Relaxed structures from a DFT study of these cases:
- cleavage on the (110) plane of ZnSe (F-43m)
- the (110) surface of ZnSe (F-43m); cut between atomic planes 2.00 Å apart, with Zn and Se outermost on both sides

They can include metastable forms, forms that only their symmetry keeps from distorting, and reference structures, such as a clean host or a free molecule. Many lattices were held, and may come from another functional. Learned potentials proposed many of the starting structures, and made any amorphous part.

A slab (9 Se and 9 Zn atoms), relaxed in r2SCAN with the first 6 atoms held:
18
Lattice="4.0077 0 0 0 5.6677 0 0 0 28.5" pbc="T T F"
Zn 2.004 2.834 12.261
Se 0 4.251 12.261
Zn 0 0 14.265
Se 2.004 1.417 14.265
Zn 2.004 2.834 16.269
Se 0 4.251 16.269
Se 2.002 1.525 6.097
Zn 0 0.407 6.739
Zn 2.002 2.811 8.162
Se 4.007 4.24 8.279
Se 2.001 1.436 10.238
Zn 4.006 0.011 10.278
Zn 0.005 0.012 18.249
Se 2.009 1.436 18.294
Se 0.007 4.239 20.251
Zn 2.009 2.812 20.375
Zn 0.004 0.4 21.799
Se 2.009 1.519 22.436
